Relaxed surfaces of Cd3ZnTe4 (P-43m)

Miller indices refer to the conventional cell with roughly a = 6.5 Å. A slab's termination, or an adsorbate's site, needn't be the most stable one. Unless it was free, the lattice is the bulk crystal's, which may come from another functional.

A (100) slab with H added as an adsorbate (6 Cd, 1 H, 8 Te and 2 Zn atoms), relaxed in r2SCAN+rVV10 with the first 9 atoms held:
17
Lattice="6.4064 0 0 0 6.4064 0 0 0 27.1929" pbc="T T F"
Cd 3.203 0 7.437
Te 5.157 1.759 7.527
Te 1.25 4.647 7.527
Zn 0 0 9.139
Cd 3.203 3.203 9.08
Te 1.595 1.49 10.679
Te 4.812 4.917 10.679
Cd 0 3.203 12.232
Cd 3.203 0 12.461
Te 4.906 1.612 14.017
Te 1.499 4.796 14.013
Zn 0.001 6.404 15.497
Cd 3.199 3.207 15.64
H 3.208 0.008 16.548
Te 1.785 1.156 17.125
Te 4.625 5.25 17.13
Cd 6.369 3.17 17.36

A (100) slab with H added as an adsorbate (6 Cd, 1 H, 8 Te and 2 Zn atoms, net moment 0.8 μB), relaxed in r2SCAN+rVV10 with the first 9 atoms held:
17
Lattice="6.4064 0 0 0 6.4064 0 0 0 27.1929" pbc="T T F"
Cd 3.203 0 7.437
Te 5.157 1.759 7.527
Te 1.25 4.647 7.527
Zn 0 0 9.139
Cd 3.203 3.203 9.08
Te 1.595 1.49 10.679
Te 4.812 4.917 10.679
Cd 0 3.203 12.232
Cd 3.203 0 12.461
Te 1.513 4.798 13.964
Te 4.904 1.602 14.06
Zn 0.097 6.348 15.516
Cd 2.997 3.141 15.648
Te 4.744 5.094 17.103
Te 1.62 1.287 17.232
Cd 5.499 2.377 17.537
H 4.723 0.555 17.816

A (100) slab with H added as an adsorbate (6 Cd, 1 H, 8 Te and 2 Zn atoms, net moment 0.2 μB), relaxed in r2SCAN+rVV10 with the first 9 atoms held:
17
Lattice="6.4064 0 0 0 6.4064 0 0 0 27.1929" pbc="T T F"
Cd 3.203 0 7.437
Te 5.157 1.759 7.527
Te 1.25 4.647 7.527
Zn 0 0 9.139
Cd 3.203 3.203 9.08
Te 1.595 1.49 10.679
Te 4.812 4.917 10.679
Cd 0 3.203 12.232
Cd 3.203 0 12.461
Te 4.918 1.578 13.992
Te 1.518 4.802 14.014
Zn 6.387 6.395 15.546
Cd 3.138 3.069 15.622
Te 4.787 4.904 17.026
Te 1.577 1.334 17.146
Cd 0.501 3.775 18.39
H 1.466 4.089 19.748

A (100) slab with H added as an adsorbate (6 Cd, 1 H, 8 Te and 2 Zn atoms), relaxed in r2SCAN+rVV10 with the first 9 atoms held:
17
Lattice="6.4064 0 0 0 6.4064 0 0 0 27.1929" pbc="T T F"
Cd 3.203 0 7.437
Te 5.157 1.759 7.527
Te 1.25 4.647 7.527
Zn 0 0 9.139
Cd 3.203 3.203 9.08
Te 1.595 1.49 10.679
Te 4.812 4.917 10.679
Cd 0 3.203 12.232
Cd 3.203 0 12.461
Te 4.915 1.59 14.103
Te 1.506 4.802 14.139
Zn 0.117 0.092 15.702
Cd 3.048 2.964 15.786
Cd 6.242 3.314 16.183
Te 4.389 5.345 17.14
Te 1.45 1.439 17.509
H 5.129 4.833 18.548

A (100) slab (6 Cd, 8 Te and 2 Zn atoms), relaxed in r2SCAN+rVV10 with the first 9 atoms held:
16
Lattice="6.4064 0 0 0 6.4064 0 0 0 27.1929" pbc="T T F"
Cd 3.203 0 7.437
Te 5.157 1.759 7.527
Te 1.25 4.647 7.527
Zn 0 0 9.139
Cd 3.203 3.203 9.08
Te 1.595 1.49 10.679
Te 4.812 4.917 10.679
Cd 0 3.203 12.232
Cd 3.203 0 12.461
Te 4.915 1.597 14.014
Te 1.486 4.813 14.011
Cd 3.193 3.2 15.608
Zn 6.401 6.405 15.551
Te 1.752 1.246 17.162
Cd 6.387 3.188 17.24
Te 4.64 5.153 17.159

A (110) slab (9 Cd, 12 Te and 3 Zn atoms), relaxed in r2SCAN+rVV10 with the first 8 atoms held:
24
Lattice="6.4064 0 0 0 9.0601 0 0 0 25.8022" pbc="T T F"
Te 1.533 4.53 11.72
Cd 3.203 2.265 11.817
Cd 3.203 6.795 11.817
Te 1.533 0 11.914
Zn 0 0 14.082
Te 4.873 2.168 14.082
Cd 0 4.53 14.082
Te 4.873 6.892 14.082
Te 1.506 0 7.008
Te 1.281 4.53 7.187
Cd 2.757 2.301 7.866
Cd 2.757 6.759 7.866
Cd 0.111 0 9.442
Zn 0.047 4.53 9.492
Te 4.92 2.348 9.583
Te 4.92 6.712 9.583
Te 1.598 0 16.198
Te 1.586 4.53 16.403
Cd 3.293 2.262 16.454
Cd 3.293 6.798 16.454
Zn 5.966 4.53 18.022
Cd 5.959 0 18.065
Te 4.765 2.381 18.842
Te 4.765 6.679 18.842

A (310) slab (18 Cd, 24 Te and 6 Zn atoms), relaxed in r2SCAN+rVV10 with the first 24 atoms held:
48
Lattice="6.4064 0 0 0 20.259 0 0 0 29.5742" pbc="T T F"
Te 1.533 1.056 12.168
Cd 0 6.078 12.255
Te 1.533 11.099 12.342
Zn 0 16.207 12.255
Te 4.873 18.146 13.224
Cd 3.203 3.039 13.268
Te 4.873 8.19 13.311
Cd 3.203 13.168 13.268
Te 1.533 15.238 14.194
Cd 0 0 14.281
Zn 0 10.129 14.281
Te 1.533 5.021 14.367
Te 4.873 2.113 15.337
Cd 3.203 7.091 15.294
Te 4.873 12.069 15.25
Cd 3.203 17.22 15.294
Te 1.533 9.16 16.22
Zn 0 4.052 16.307
Cd 0 14.181 16.307
Te 1.533 19.203 16.393
Cd 3.203 1.013 17.319
Te 4.873 5.991 17.276
Cd 3.203 11.142 17.319
Te 4.873 16.294 17.363
Te 1.119 3.048 8.138
Cd 3.087 1.361 8.608
Te 5.055 19.99 9.23
Cd 2.586 4.784 9.79
Te 1.32 7.179 9.984
Zn 6.295 1.858 10.22
Te 1.256 17.308 10.157
Cd 3.218 15.606 10.625
Te 4.84 3.917 11.159
Cd 3.14 19.161 11.228
Te 5.179 14.007 11.326
Cd 2.748 8.771 11.688
Cd 5.93 8.404 17.92
Te 1.794 3.373 18.202
Zn 6.362 18.298 18.34
Te 1.491 13.161 18.454
Cd 0 1.609 18.95
Cd 3.088 15.362 19.364
Te 4.631 19.984 19.463
Te 4.575 10.104 19.589
Zn 5.782 12.34 19.733
Te 1.672 17.629 20.315
Cd 6.292 15.791 20.911
Te 4.524 13.901 21.415

A (310) slab (27 Cd, 36 Te and 9 Zn atoms), relaxed in r2SCAN+rVV10 with the first 24 atoms held:
72
Lattice="6.4064 0 0 0 20.259 0 0 0 35.6519" pbc="T T F"
Te 4.873 2.113 15.337
Cd 3.203 7.091 15.294
Te 4.873 12.069 15.25
Cd 3.203 17.22 15.294
Te 1.533 9.16 16.22
Zn 0 4.052 16.307
Cd 0 14.181 16.307
Te 1.533 19.203 16.393
Cd 3.203 1.013 17.319
Te 4.873 5.991 17.276
Cd 3.203 11.142 17.319
Te 4.873 16.294 17.363
Te 1.533 3.082 18.246
Cd 0 8.104 18.332
Zn 0 18.233 18.332
Te 1.533 13.125 18.419
Cd 3.203 5.065 19.345
Cd 3.203 15.194 19.345
Te 4.873 20.172 19.302
Te 4.873 10.216 19.389
Te 1.533 17.264 20.272
Cd 0 2.026 20.358
Te 1.533 7.047 20.445
Zn 0 12.155 20.358
Te 1.102 3.134 8.186
Cd 3.064 1.432 8.646
Te 5.035 20.055 9.245
Cd 2.611 4.86 9.811
Te 1.43 7.302 9.989
Te 1.224 17.336 10.179
Zn 6.277 1.916 10.253
Cd 3.193 15.643 10.644
Te 4.824 3.965 11.221
Te 5.171 14.015 11.238
Cd 3.133 19.172 11.237
Cd 2.765 8.933 11.789
Cd 0.003 6.18 12.133
Te 1.535 1.082 12.17
Te 1.35 11.251 12.154
Zn 0.006 16.146 12.275
Cd 3.262 13.048 13.165
Te 4.853 18.121 13.226
Cd 3.167 3.076 13.342
Te 4.924 8.237 13.354
Zn 0.124 10.269 14.241
Te 1.603 15.194 14.185
Te 1.468 5.072 14.326
Cd 6.393 20.239 14.273
Te 4.917 4.16 21.436
Cd 3.367 8.944 21.444
Te 4.805 14.028 21.366
Cd 3.191 19.267 21.377
Te 1.595 11.115 22.213
Cd 6.359 16.159 22.295
Te 1.522 1.001 22.471
Zn 0.065 6.164 22.459
Cd 3.2 3.104 23.427
Te 4.855 18.26 23.436
Cd 3.193 13.031 23.506
Te 4.773 7.831 23.593
Cd 5.975 10.278 23.889
Zn 6.346 0.028 24.383
Te 1.783 5.397 24.382
Te 1.473 15.122 24.447
Cd 6.377 3.595 25.006
Cd 3.051 17.307 25.412
Te 4.612 1.702 25.524
Te 4.682 11.991 25.649
Zn 5.803 14.276 25.763
Te 1.641 19.576 26.366
Cd 6.252 17.739 26.943
Te 4.508 15.82 27.434
